Relaxed surfaces of ZrTi7N8 (Fm-3m)

Miller indices refer to the conventional cell with roughly a = 8.6 Å. A slab's termination, or an adsorbate's site, needn't be the most stable one. Unless it was free, the lattice is the bulk crystal's, which may come from another functional.

A (100) slab (16 N, 14 Ti and 2 Zr atoms), relaxed in RPBE with the first 16 atoms held:
32
Lattice="6.1166 0 0 0 6.1166 0 0 0 21.5389" pbc="T T F"
N 1.493 1.493 6.201
N 4.623 1.493 6.201
N 1.493 4.623 6.201
N 4.623 4.623 6.201
Zr 3.058 3.058 6.293
Ti 0 0 6.385
Ti 3.058 0 6.409
Ti 0 3.058 6.409
N 0 0 8.361
N 3.058 0 8.413
Ti 1.529 1.529 8.413
Ti 4.587 1.529 8.413
N 0 3.058 8.413
Ti 1.529 4.587 8.413
Ti 4.587 4.587 8.413
N 3.058 3.058 8.464
Ti 3.058 0 10.535
Ti 0 3.058 10.535
Zr 0 0 10.556
N 1.568 1.568 10.591
N 4.549 1.568 10.591
Ti 3.058 3.058 10.568
N 1.568 4.549 10.591
N 4.549 4.549 10.591
Ti 1.542 1.542 12.609
Ti 4.575 1.542 12.609
Ti 1.542 4.575 12.609
Ti 4.575 4.575 12.609
N 0 0 12.835
N 3.058 0 12.75
N 0 3.058 12.75
N 3.058 3.058 12.785

A (100) slab with O added as an adsorbate (16 N, 1 O, 14 Ti and 2 Zr atoms), relaxed in RPBE with the first 16 atoms held:
33
Lattice="6.1166 0 0 0 6.1166 0 0 0 21.5389" pbc="T T F"
N 0 0 6.197
N 3.058 0 6.279
N 0 3.058 6.279
N 3.058 3.058 6.256
Ti 1.542 1.542 6.43
Ti 4.575 1.542 6.43
Ti 1.542 4.575 6.43
Ti 4.575 4.575 6.43
Zr 0 0 8.464
Ti 3.058 0 8.464
N 1.565 1.565 8.464
N 4.551 1.565 8.464
Ti 0 3.058 8.464
Ti 3.058 3.058 8.464
N 1.565 4.551 8.464
N 4.551 4.551 8.464
N 3.058 0 10.627
Ti 1.59 1.484 10.581
Ti 4.527 1.484 10.581
Ti 1.59 4.632 10.581
Ti 4.527 4.632 10.581
N 0 0 10.693
N 0 3.058 10.655
N 3.058 3.058 10.655
Ti 0 0 12.641
Ti 0 3.058 12.594
N 1.468 1.521 12.773
N 4.648 1.521 12.773
Zr 3.058 3.058 12.791
N 1.468 4.596 12.773
N 4.648 4.596 12.773
Ti 3.058 0 13.245
O 3.058 0 14.894

A (100) slab with O added as an adsorbate (16 N, 1 O, 14 Ti and 2 Zr atoms), relaxed in RPBE with the first 16 atoms held:
33
Lattice="6.1166 0 0 0 6.1166 0 0 0 21.5389" pbc="T T F"
N 0 0 6.197
N 3.058 0 6.279
N 0 3.058 6.279
N 3.058 3.058 6.256
Ti 1.542 1.542 6.43
Ti 4.575 1.542 6.43
Ti 1.542 4.575 6.43
Ti 4.575 4.575 6.43
Zr 0 0 8.464
Ti 3.058 0 8.464
N 1.565 1.565 8.464
N 4.551 1.565 8.464
Ti 0 3.058 8.464
Ti 3.058 3.058 8.464
N 1.565 4.551 8.464
N 4.551 4.551 8.464
N 3.059 0 10.632
Ti 1.593 1.593 10.601
Ti 4.523 1.593 10.601
N 0 3.058 10.632
N 3.058 3.058 10.62
Ti 1.593 4.523 10.601
Ti 4.524 4.523 10.601
N 0.001 6.116 10.702
Ti 0 0 12.629
Ti 3.059 0.001 12.613
Ti -0.001 3.058 12.613
N 1.488 1.488 12.753
N 4.629 1.488 12.753
N 1.488 4.629 12.753
N 4.629 4.628 12.753
Zr 3.058 3.059 13.456
O 3.056 3.061 15.23

A (100) slab with O added as an adsorbate (16 N, 1 O, 14 Ti and 2 Zr atoms), relaxed in RPBE with the first 16 atoms held:
33
Lattice="6.1166 0 0 0 6.1166 0 0 0 21.5389" pbc="T T F"
N 1.493 1.493 6.201
N 4.623 1.493 6.201
N 1.493 4.623 6.201
N 4.623 4.623 6.201
Zr 3.058 3.058 6.293
Ti 0 0 6.385
Ti 3.058 0 6.409
Ti 0 3.058 6.409
N 0 0 8.361
N 3.058 0 8.413
Ti 1.529 1.529 8.413
Ti 4.587 1.529 8.413
N 0 3.058 8.413
Ti 1.529 4.587 8.413
Ti 4.587 4.587 8.413
N 3.058 3.058 8.464
Ti 0.042 3.099 10.539
Ti 3.018 6.075 10.539
N 1.565 1.57 10.606
N 4.552 1.564 10.633
Ti 3.02 3.096 10.551
N 1.563 4.553 10.565
N 4.546 4.552 10.606
Zr 0.025 6.092 10.563
Ti 4.579 1.538 12.609
Ti 1.551 1.583 12.615
Ti 4.534 4.565 12.615
N 3.057 0.039 12.707
N 3.065 3.051 12.74
N 6.078 3.059 12.707
N 6.059 0.058 12.799
Ti 1.491 4.625 13.243
O 1.522 4.594 14.883

A (100) slab (16 N, 14 Ti and 2 Zr atoms), relaxed in RPBE with the first 16 atoms held:
32
Lattice="6.1166 0 0 0 6.1166 0 0 0 21.5389" pbc="T T F"
N 0 0 6.197
N 3.058 0 6.279
N 0 3.058 6.279
N 3.058 3.058 6.256
Ti 1.542 1.542 6.43
Ti 4.575 1.542 6.43
Ti 1.542 4.575 6.43
Ti 4.575 4.575 6.43
Zr 0 0 8.464
Ti 3.058 0 8.464
N 1.565 1.565 8.464
N 4.551 1.565 8.464
Ti 0 3.058 8.464
Ti 3.058 3.058 8.464
N 1.565 4.551 8.464
N 4.551 4.551 8.464
N 3.058 0 10.628
Ti 1.537 1.536 10.603
Ti 4.581 1.535 10.604
N 0 3.058 10.627
N 3.058 3.058 10.638
Ti 1.537 4.581 10.603
Ti 4.581 4.581 10.604
N 0 0 10.684
Ti 0 0 12.646
Ti 3.058 0 12.626
Ti 0 3.058 12.627
N 1.492 1.493 12.835
N 4.624 1.493 12.835
Zr 3.058 3.058 12.775
N 1.492 4.624 12.835
N 4.624 4.624 12.835

A (100) slab with H added as an adsorbate (1 H, 16 N, 14 Ti and 2 Zr atoms), relaxed in RPBE with the first 16 atoms held:
33
Lattice="6.1166 0 0 0 6.1166 0 0 0 21.5389" pbc="T T F"
N 0 0 6.197
N 3.058 0 6.279
N 0 3.058 6.279
N 3.058 3.058 6.256
Ti 1.542 1.542 6.43
Ti 4.575 1.542 6.43
Ti 1.542 4.575 6.43
Ti 4.575 4.575 6.43
Zr 0 0 8.464
Ti 3.058 0 8.464
N 1.565 1.565 8.464
N 4.551 1.565 8.464
Ti 0 3.058 8.464
Ti 3.058 3.058 8.464
N 1.565 4.551 8.464
N 4.551 4.551 8.464
N 3.058 0 10.632
Ti 1.58 1.58 10.599
Ti 4.537 1.58 10.599
N 0 3.059 10.633
N 3.058 3.058 10.643
Ti 1.579 4.537 10.599
Ti 4.537 4.537 10.599
N 0 0 10.693
Ti 0 0 12.621
Ti 3.058 0.001 12.623
Ti 0 3.058 12.623
N 1.497 1.498 12.786
N 4.619 1.498 12.786
N 1.498 4.619 12.786
N 4.619 4.619 12.786
Zr 3.058 3.058 13.114
H 3.058 3.058 15.03

A (100) slab with H added as an adsorbate (1 H, 16 N, 14 Ti and 2 Zr atoms), relaxed in RPBE with the first 16 atoms held:
33
Lattice="6.1166 0 0 0 6.1166 0 0 0 21.5389" pbc="T T F"
N 0 0 6.197
N 3.058 0 6.279
N 0 3.058 6.279
N 3.058 3.058 6.256
Ti 1.542 1.542 6.43
Ti 4.575 1.542 6.43
Ti 1.542 4.575 6.43
Ti 4.575 4.575 6.43
Zr 0 0 8.464
Ti 3.058 0 8.464
N 1.565 1.565 8.464
N 4.551 1.565 8.464
Ti 0 3.058 8.464
Ti 3.058 3.058 8.464
N 1.565 4.551 8.464
N 4.551 4.551 8.464
N 3.058 0 10.623
Ti 1.573 1.502 10.606
Ti 4.544 1.502 10.606
N 0 3.058 10.633
Ti 1.573 4.615 10.606
Ti 4.544 4.614 10.606
N 0 0 10.69
N 3.058 3.058 10.662
Ti 0 3.058 12.601
Ti 0 0 12.655
Ti 3.059 0 12.839
N 1.477 1.51 12.794
N 4.64 1.51 12.794
Zr 3.059 3.058 12.813
N 1.477 4.607 12.794
N 4.64 4.606 12.794
H 3.059 0 14.617
